Relaxed surfaces of TiNb2C2 (C2/c)

Miller indices refer to the conventional cell with roughly a = 5.4 Å, b = 9.5 Å, c = 5.4 Å, beta = 108.8°. A slab's termination, or an adsorbate's site, needn't be the most stable one. Unless it was free, the lattice is the bulk crystal's, which may come from another functional.

A (10-1) slab with Nb2Ti beyond the crystal's formula (C38Nb40Ti20), relaxed in r2SCAN:
98
Lattice="9.4293 0 0 0 12.4819 0 0 0 23.5906" pbc="T T F"
C 3.943 2.338 7.338
C 0.755 5.484 7.314
C 3.97 8.593 7.341
C 0.763 2.335 7.362
C 3.961 5.462 7.353
C 0.796 8.613 7.368
C 3.921 11.705 7.414
Nb 5.351 0.762 7.526
Ti 5.316 3.895 7.531
Nb 8.821 3.902 7.501
Nb 5.324 7.02 7.513
Ti 8.832 7.077 7.53
Ti 8.672 0.869 7.588
Nb 2.356 3.925 7.612
Nb 2.342 7.016 7.611
Ti 5.377 10.175 7.562
Nb 8.8 10.173 7.57
Nb 2.394 0.864 7.72
Nb 2.446 10.068 7.753
C 8.65 0.813 9.608
Nb 4.014 2.341 9.63
Ti 0.659 2.351 9.638
C 5.48 3.923 9.587
C 8.655 3.906 9.628
Nb 0.688 5.473 9.622
Ti 4.039 5.46 9.631
Nb 7.06 5.467 9.638
C 5.485 7.006 9.626
C 8.659 7.035 9.594
Ti 0.659 8.58 9.644
Nb 4.023 8.595 9.633
C 8.641 10.123 9.65
C 5.494 10.159 9.62
Nb 0.675 11.705 9.579
C 5.486 0.779 9.651
Nb 7.072 2.36 9.681
Nb 7.08 8.574 9.672
Ti 4.058 11.71 9.663
Nb 7.065 11.713 9.667
Nb 2.368 0.793 11.804
Ti 5.346 0.779 11.812
Nb 8.779 0.783 11.783
C 3.931 2.332 11.821
C 0.783 2.359 11.764
Nb 2.343 3.914 11.796
Nb 5.369 3.907 11.789
Ti 8.79 3.908 11.797
C 0.786 5.453 11.823
C 3.929 5.476 11.768
Nb 2.372 7.015 11.794
Ti 5.354 7.021 11.794
Nb 8.775 7.021 11.801
C 0.784 8.597 11.769
C 3.932 8.57 11.827
Nb 2.346 10.136 11.787
Nb 5.365 10.146 11.808
Ti 8.798 10.15 11.779
C 0.79 11.697 11.788
C 3.925 11.714 11.802
C 5.503 0.806 13.941
Ti 4.055 2.349 13.947
Nb 7.064 2.355 13.919
Nb 7.072 8.569 13.91
C 8.658 10.15 13.94
Ti 0.657 11.7 13.928
Nb 7.079 11.698 13.924
C 8.65 0.77 13.971
Nb 0.692 2.334 13.958
C 5.485 3.894 13.996
C 8.659 3.923 13.965
Ti 0.676 5.469 13.96
Nb 4.027 5.456 13.969
Nb 7.084 5.462 13.952
C 5.489 7.022 13.962
C 8.664 7.006 14.004
Nb 0.7 8.587 13.961
Ti 4.056 8.578 13.952
C 5.494 10.116 13.982
Nb 4.039 11.705 14.012
Nb 2.269 0.861 15.838
Nb 2.321 10.064 15.871
Nb 5.344 0.756 16.021
Ti 8.767 0.754 16.029
Nb 2.373 3.913 15.979
Nb 2.359 7.004 15.979
Ti 5.472 10.06 16.003
Ti 5.312 3.852 16.061
Nb 8.82 3.909 16.078
Nb 5.323 7.026 16.089
Ti 8.828 7.034 16.06
Nb 8.793 10.167 16.065
C 0.745 2.336 16.249
C 3.918 2.316 16.223
C 0.754 5.467 16.238
C 3.952 8.594 16.228
C 0.794 11.705 16.177
C 3.96 5.445 16.276
C 0.772 8.591 16.252

A (10-1) slab with Ti2 beyond the crystal's formula (C40Nb40Ti22), relaxed in r2SCAN:
102
Lattice="9.4293 0 0 0 12.4819 0 0 0 27.9194" pbc="T T F"
Ti 2.367 2.35 7.921
C 0.798 2.359 9.427
C 3.918 2.337 9.456
C 3.96 5.514 9.53
C 0.752 8.595 9.507
C 3.958 8.584 9.547
C 3.959 11.672 9.528
C 0.758 5.506 9.565
C 0.757 11.665 9.568
Ti 5.319 0.774 9.684
Nb 8.827 0.758 9.659
Nb 5.314 3.927 9.657
Ti 8.821 3.933 9.684
Ti 5.345 7.046 9.703
Nb 8.804 7.04 9.674
Nb 5.339 10.127 9.674
Ti 8.801 10.141 9.702
Nb 2.37 0.707 9.832
Nb 2.343 3.987 9.834
Nb 2.37 7.065 9.849
Nb 2.345 10.11 9.849
C 5.486 0.803 11.746
C 8.656 3.919 11.745
C 8.659 0.776 11.78
Ti 4.049 2.343 11.792
Nb 7.058 2.347 11.77
Nb 0.676 2.353 11.774
C 5.48 3.891 11.776
Ti 0.65 5.476 11.823
Nb 4.049 5.484 11.819
Nb 7.081 5.459 11.798
C 5.496 7.039 11.763
C 8.648 7.013 11.793
Nb 0.674 8.593 11.809
Ti 4.057 8.585 11.818
Nb 7.061 8.588 11.808
C 5.497 10.137 11.796
C 8.649 10.164 11.761
Ti 0.652 11.696 11.823
Nb 4.053 11.702 11.82
Nb 7.088 11.717 11.795
C 3.929 2.357 13.941
C 0.77 5.473 13.931
C 3.934 8.6 13.932
C 0.772 11.725 13.931
Nb 2.346 0.786 13.96
Nb 5.385 0.797 13.962
Ti 8.781 0.795 13.958
C 0.786 2.336 13.979
Nb 2.369 3.908 13.96
Ti 5.363 3.899 13.961
Nb 8.759 3.897 13.957
C 3.943 5.451 13.989
Nb 2.343 7.022 13.961
Nb 5.386 7.032 13.962
Ti 8.772 7.03 13.958
C 0.781 8.576 13.988
Ti 5.372 10.146 13.961
Nb 8.758 10.144 13.958
Nb 2.372 10.154 13.959
C 3.945 11.703 13.989
C 8.664 0.802 16.144
Nb 4.039 2.341 16.145
Nb 7.086 2.347 16.149
Ti 0.666 2.351 16.127
C 5.485 3.918 16.14
Nb 0.662 5.473 16.099
Ti 4.062 5.48 16.096
Nb 7.056 5.458 16.124
C 8.647 7.038 16.123
Ti 0.657 8.59 16.102
Nb 4.041 8.582 16.111
Nb 7.083 8.588 16.111
C 5.496 10.162 16.126
Nb 0.666 11.692 16.1
Ti 4.064 11.699 16.096
Nb 7.063 11.716 16.121
C 5.488 0.774 16.174
C 8.658 3.891 16.173
C 5.495 7.012 16.159
C 8.648 10.136 16.156
Nb 2.372 0.707 18.086
Nb 2.345 3.987 18.088
Nb 2.369 7.066 18.07
Nb 2.345 10.111 18.071
Ti 5.323 0.76 18.235
Ti 8.825 3.92 18.235
Ti 5.343 7.035 18.217
Nb 8.805 7.048 18.246
Nb 5.34 10.136 18.246
Ti 8.799 10.129 18.216
Nb 8.83 0.767 18.263
Nb 5.317 3.936 18.26
C 0.755 5.504 18.391
C 3.957 5.511 18.351
C 0.757 8.592 18.373
C 3.963 8.581 18.412
C 0.754 11.661 18.389
C 3.957 11.669 18.355
C 3.916 2.335 18.492
C 0.797 2.357 18.464
Ti 2.347 2.344 19.999
